Relaxed surfaces of LiH3SO5 (Pna21)

Miller indices refer to the conventional cell with roughly a = 8.5 Å, b = 8.3 Å, c = 5.7 Å. A slab's termination, or an adsorbate's site, needn't be the most stable one. Unless it was free, the lattice is the bulk crystal's, which may come from another functional.

A (110) slab (24 H, 8 Li, 40 O and 8 S atoms), relaxed in r2SCAN:
80
Lattice="5.6222 0 0 0 11.8584 0 0 0 25.2714" pbc="T T F"
O 3.118 11.78 7.326
H 1.917 10.955 7.383
O 1.017 10.44 7.579
O 2.517 4.304 7.814
O 1.528 1.662 7.87
H 3.144 3.519 7.932
H 2.919 5.251 7.931
H 1.207 9.491 7.875
O 3.369 6.66 7.979
S 2.808 1.052 8.218
O 3.865 2.101 8.173
O 1.363 8.001 8.337
H 0.539 10.927 8.314
H 1.717 4.163 8.402
Li 5.198 7.317 8.489
Li 5.621 1.875 8.901
S 2.677 7.595 8.925
O 3.552 8.781 9.037
O 0.415 3.883 9.342
O 2.756 0.502 9.62
O 5.568 11.807 9.618
O 5.434 6.155 9.979
Li 3.018 10.43 10.037
O 2.477 6.947 10.217
S 5.57 4.759 10.436
H 2.883 1.429 10.685
O 1.144 10.084 10.799
O 4.249 4.285 10.908
S 0.116 11.173 10.942
H 3.587 2.891 11.213
H 0.224 7.244 11.159
O 4.447 10.537 11.336
H 0.703 8.822 11.41
O 2.977 2.138 11.459
Li 2.801 5.511 11.473
O 0.929 4.74 11.555
O 0.332 7.957 11.852
O 0.528 0.278 11.957
H 3.261 1.738 12.345
H 0.951 7.649 12.593
H 3.762 10.195 12.678
H 0.45 4.248 12.926
O 3.339 5.708 13.315
O 3.143 9.887 13.419
O 3.74 1.246 13.716
Li 5.612 0.475 13.799
O 0.166 3.848 13.812
O 1.636 7.308 13.936
H 3.514 9.022 13.861
H 0.776 3.095 14.058
H 3.035 10.6 14.112
S 2.927 6.671 14.33
O 1.438 1.701 14.364
O 3.955 7.761 14.473
H 0.072 4.557 14.586
S 2.759 1.227 14.836
O 5.288 10.897 15.054
Li 0.207 7.415 15.234
O 2.623 11.69 15.292
O 5.567 5.484 15.651
O 2.756 6.037 15.654
O 3.226 2.103 15.929
O 0.741 9.064 16.235
S 5.488 10.249 16.347
Li 2.81 4.111 16.37
Li 2.387 10.527 16.783
H 4.528 1.823 16.869
O 4.174 9.843 16.934
H 3.35 6.917 16.957
O 1.054 3.886 17.098
S 5.619 4.934 17.054
H 0.108 0.735 17.341
H 0.333 2.467 17.34
O 0.557 11.185 17.292
O 4.34 4.324 17.402
H 4.018 8.353 17.396
O 5.328 1.682 17.457
O 3.828 7.404 17.692
O 0.306 6.064 17.946
H 4.728 6.889 17.888

A (110) slab (24 H, 8 Li, 40 O and 8 S atoms), relaxed in r2SCAN with the first 46 atoms held:
80
Lattice="5.6222 0 0 0 11.8584 0 0 0 29.8394" pbc="T T F"
O 2.669 5.995 11.758
O 0.571 9.351 11.799
O 2.669 0.198 11.891
O 5.48 11.66 12.019
O 3.382 2.508 12.111
O 5.48 5.863 12.153
Li 2.838 4.254 12.645
S 0.013 10.351 12.697
H 2.925 7.042 12.959
H 0.114 0.993 13.077
O 0.929 4.008 13.225
O 4.304 9.919 13.203
H 3.628 8.519 13.369
H 0.46 2.627 13.498
S 0.013 5.173 13.455
Li 2.838 11.153 13.623
O 3.019 7.768 13.652
O 0.208 1.679 13.81
O 4.304 4.663 13.883
O 0.929 10.571 13.864
O 0.571 6.061 14.464
H 0.817 1.389 14.558
H 3.271 7.447 14.596
H 0.46 10.284 15.243
H 3.628 4.483 15.281
O 3.382 11.67 15.375
O 1.493 1.209 15.957
O 3.019 4.194 16.03
O 3.74 7.16 15.975
Li 0.027 6.578 16.216
O 0.208 9.963 16.188
H 3.271 3.246 16.341
S 2.824 0.7 16.384
H 0.817 9.212 16.47
O 3.74 1.865 16.615
O 1.493 7.812 16.636
H 2.925 4.879 16.762
H 0.114 10.689 16.88
S 2.824 7.379 17.142
Li 0.027 1.618 17.194
O 2.669 0.009 17.686
O 0.571 3.365 17.728
O 2.669 6.071 17.82
O 5.48 5.674 17.948
O 3.382 8.38 18.04
O 5.48 11.736 18.082
O 3.32 5.604 9.459
H 4.212 4.502 9.688
O 4.873 3.692 9.754
H 4.392 2.776 9.873
O 1.569 7.207 9.968
O 3.867 1.366 10.089
O 2.766 9.883 10.204
Li 0.051 0.763 10.436
S 2.797 6.577 10.41
H 3.417 8.704 10.375
H 5.479 3.835 10.501
O 3.86 7.718 10.538
H 1.878 9.671 10.549
O 1.553 1.902 10.607
H 3.028 10.64 10.768
S 2.843 1.495 11.201
Li 0.105 7.475 11.208
S 0.032 4.377 18.638
Li 2.917 10.256 18.632
H 0.217 7.09 19.071
O 4.364 3.971 19.232
H 2.668 2.037 19.339
H 4.689 8.059 19.291
O 1.049 10.013 19.302
Li 2.862 5.109 19.403
S 5.608 11.154 19.429
H 0.606 9.026 19.464
O 5.577 7.847 19.635
O 1.056 4.506 19.751
O 4.38 10.523 19.872
H 1.581 3.096 19.967
O 2.061 2.18 20.085
H 1.401 1.37 20.151
O 0.508 0.268 20.381

A (100) slab (24 H, 8 Li, 40 O and 8 S atoms), relaxed in r2SCAN:
80
Lattice="5.6222 0 0 0 8.3448 0 0 0 32.6007" pbc="T T F"
O 3.002 6.398 8.097
H 2.023 6.127 8.223
H 3.552 5.6 8.335
O 0.629 5.553 8.353
H 3.269 7.135 8.784
O 4.334 4.331 9.131
S 0.065 4.833 9.495
Li 2.846 3.318 9.8
O 3.785 8.017 9.84
O 1.458 0.276 9.869
O 0.94 3.694 9.884
S 2.716 0.399 10.606
Li 5.577 7.716 10.571
O 5.547 5.746 10.664
O 3.115 1.795 10.8
H 0.53 2.916 11.226
H 4.192 5.681 11.394
O 3.282 5.657 11.85
H 2.942 6.628 11.933
O 2.596 8.093 11.947
O 0.251 2.597 12.141
H 0.071 1.593 12.214
O 5.389 0.087 12.375
H 3.42 5.231 12.778
H 0.873 2.946 12.862
Li 2.825 0.569 13.738
O 0.56 6.534 13.677
S 5.617 7.874 13.735
O 1.541 3.727 14.026
O 3.811 4.589 14.054
O 0.938 0.461 14.429
O 3.4 2.235 14.463
O 4.316 7.859 14.453
Li 0.099 4.934 14.615
S 2.884 3.578 14.661
H 0.447 1.318 15.526
H 3.62 6.902 15.47
O 2.767 3.915 16.098
H 2.992 5.547 16.235
O 3.013 6.549 16.193
O 0.202 1.796 16.407
H 0.181 2.798 16.366
O 5.578 4.43 16.503
H 0.809 1.443 17.131
H 3.258 7.026 17.075
S 0.073 4.767 17.94
Li 2.91 3.411 17.986
O 1.505 0.486 18.148
O 0.589 6.109 18.138
O 3.749 7.884 18.171
O 1 3.756 18.547
O 4.352 4.618 18.574
S 2.805 0.471 18.865
O 3.371 1.811 18.924
Li 0.013 7.776 18.863
H 3.684 5.398 19.739
H 0.609 3.114 19.822
O 2.578 8.257 20.225
H 2.882 6.752 20.387
O 3.062 5.748 20.459
O 5.407 0.251 20.654
H 0.131 1.717 20.668
O 0.471 2.688 20.751
H 1.381 2.664 21.207
H 3.341 5.429 21.374
O 0.304 6.55 21.801
O 2.736 2.599 21.937
Li 2.766 0.629 22.029
S 5.527 7.945 21.995
O 3.751 4.651 22.717
O 4.269 8.069 22.732
O 0.974 0.328 22.76
Li 0.035 5.027 22.801
S 2.876 3.512 23.106
O 1.523 4.014 23.469
H 0.458 1.21 23.816
O 3.44 2.791 24.248
H 0.741 2.745 24.265
H 4.834 2.218 24.378
O 0.191 1.947 24.504

A (111) slab (36 H, 12 Li, 60 O and 12 S atoms), relaxed in r2SCAN with the first 42 atoms held:
120
Lattice="10.0621 0 0 3.1414 9.6294 0 0 0 26.0817" pbc="T T F"
H 3.903 4.744 10.892
H 9.35 5.42 11.11
Li 12.618 8.339 11.248
O 4.413 5.506 11.36
Li 2.127 2.398 11.504
O 10.129 5.086 11.655
H 5.298 5.247 11.768
Li 7.158 3.152 11.921
H 10.06 4.111 11.902
H 3.801 5.991 11.997
O 5.371 2.371 12.133
O 10.064 0.245 12.317
O 10.402 2.633 12.278
O 6.76 5.009 12.409
H 10.358 5.645 12.487
O 2.704 6.927 12.601
O 8.188 1.741 12.683
O 7.735 7.189 12.746
S 9.612 1.533 12.897
O 3.157 2.501 13.104
H 8.832 8.198 13.218
H 4.319 9.253 13.231
O 9.444 8.995 13.291
S 4.581 2.431 13.394
S 7.037 6.059 13.418
H 5.793 0.166 13.688
H 10.329 8.786 13.726
O 10.74 6.273 13.776
H 5.327 7.966 13.772
O 5.098 8.968 13.803
O 5.709 6.54 13.924
S 12.068 6.957 13.915
O 4.886 1.215 14.217
O 5.033 3.606 14.177
O 11.791 8.37 14.269
O 9.917 1.481 14.364
O 7.838 5.541 14.517
H 5.029 9.276 14.761
Li 4.445 5.327 14.91
O 2.807 6.301 14.938
H 10.824 2.486 14.972
H 6.208 3.162 15.189
O 6.292 6.866 7.143
H 7.251 6.82 7.213
H 6.049 7.764 7.453
O 2.672 7.39 7.65
H 2.963 6.436 7.837
H 11.709 7.396 7.781
Li 5.403 5.371 7.882
Li 1.92 1.485 8.019
O 8.334 4.456 8.04
O 3.35 2.694 8.12
O 3.57 5.095 8.234
O 10.263 7.276 8.209
O 5.444 9.23 8.17
O 1.381 4.07 8.368
Li 10.002 5.379 8.368
H 3.088 7.929 8.419
O 10.738 9.59 8.57
S 2.795 3.927 8.734
H 8.632 0.805 9.017
O 9.339 1.56 9.2
H 4.435 1.888 9.244
S 10.179 8.39 9.225
O 6.266 4.653 9.316
S 7.722 4.583 9.37
H 8.838 2.378 9.628
O 8.749 8.633 9.553
S 5.046 9.175 9.607
H 5.251 0.476 9.711
O 3.704 8.517 9.679
H 10.072 1.267 9.79
O 5.103 1.479 9.845
O 1.743 0.981 10.012
O 8.303 5.806 10.009
O 8.11 3.419 10.23
O 2.944 3.812 10.208
O 10.926 8.008 10.417
O 5.998 8.483 10.443
H 5.086 1.808 10.84
Li 7.605 7.497 10.78
O 1.233 3.291 15.393
Li 9.464 6.05 15.39
Li 9.128 0.047 15.593
O 7.019 2.911 15.701
H 2.116 3.062 15.832
H 6.982 1.954 15.886
H 10.661 3.765 16.037
O 2.239 0.182 16.098
Li 3.963 1.008 16.07
O 9.623 7.724 16.238
O 7.366 0.342 16.277
O 3.513 2.817 16.482
O 9.666 4.682 16.706
H 7.379 3.518 16.826
O 4.576 4.959 16.869
O 3.31 8.927 16.927
S 9.584 9.008 16.888
O 8.268 9.567 17.079
S 4.557 9.609 17.346
S 3.946 3.792 17.516
H 5.809 5.988 17.468
O 6.444 6.744 17.519
O 7.643 3.9 17.82
H 2.735 7.396 17.786
O 1.124 1.288 17.928
H 5.974 7.624 17.879
S 8.97 4.617 18.029
H 7.313 6.47 17.983
O 2.571 4.297 18.087
H 2.48 5.369 18.154
O 2.299 6.723 18.348
O 10.166 8.693 18.336
O 5.302 8.775 18.302
O 8.654 5.962 18.503
H 11.449 7.022 18.457
O 4.703 3.197 18.566
Li 1.275 2.916 18.774
H 10.105 9.486 18.89
O 9.769 3.871 18.984

A (001) slab (24 H, 8 Li, 40 O and 8 S atoms), relaxed in r2SCAN with the first 34 atoms held:
80
Lattice="8.3448 0 0 0 8.4253 0 0 0 24.7401" pbc="T T F"
O 8.251 0.186 11.017
O 4.267 4.398 11.017
S 7.812 1.593 11.173
Li 4.861 2.537 11.186
S 4.706 5.806 11.173
Li 7.656 6.75 11.186
H 1.496 0.084 11.273
H 2.676 4.297 11.273
O 2.499 0.112 11.367
O 1.674 4.325 11.367
H 1.228 3.432 11.619
H 2.945 7.645 11.619
O 6.47 1.672 11.73
O 6.048 5.885 11.73
H 2.827 0.845 11.977
H 1.346 5.058 11.977
O 0.45 2.258 12.088
O 3.722 6.471 12.088
O 3.694 1.957 12.652
O 0.478 6.169 12.652
O 4.078 4.027 13.828
O 0.094 8.239 13.828
Li 0.689 1.675 13.997
S 3.639 2.62 13.984
Li 3.484 5.888 13.997
S 0.533 6.832 13.984
H 5.668 4.129 14.084
H 6.849 8.341 14.084
O 6.671 4.1 14.178
O 5.846 8.313 14.178
H 5.4 0.78 14.43
H 7.117 4.993 14.43
O 2.297 2.541 14.541
O 1.875 6.753 14.541
O 3.125 1.566 7.553
O 1.048 5.778 7.553
O 3.943 3.808 8.172
O 0.229 8.021 8.172
H 5.553 4.03 8.394
H 6.964 8.242 8.394
Li 1.292 1.227 8.511
O 6.561 4.059 8.466
Li 2.88 5.44 8.511
O 5.956 8.271 8.466
S 3.56 2.438 8.633
S 0.612 6.65 8.633
H 5.516 0.743 8.78
H 7.001 4.956 8.78
H 6.913 3.318 9.029
H 5.604 7.53 9.029
O 4.798 1.886 9.321
O 7.719 6.099 9.321
O 2.48 2.515 9.636
O 1.693 6.728 9.636
O 7.885 2.242 9.855
O 4.632 6.455 9.855
H 6.983 3.354 14.751
H 5.534 7.567 14.751
O 4.611 1.955 14.935
O 7.906 6.168 14.935
O 7.827 2.159 15.488
O 4.69 6.371 15.488
H 2.963 1.112 16.225
H 1.21 5.325 16.225
Li 4.722 2.551 16.834
Li 7.795 6.764 16.834
S 7.735 1.675 16.874
S 4.782 5.888 16.874
O 8.121 0.288 17.025
O 4.397 4.501 17.025
O 3.206 1.04 17.163
O 0.967 5.252 17.163
O 6.465 2.025 17.474
H 0.558 3.401 17.461
O 6.052 6.238 17.474
H 3.614 7.614 17.461
H 2.39 1.29 17.621
H 1.782 5.503 17.621
O 0.537 2.438 17.672
O 3.635 6.65 17.672
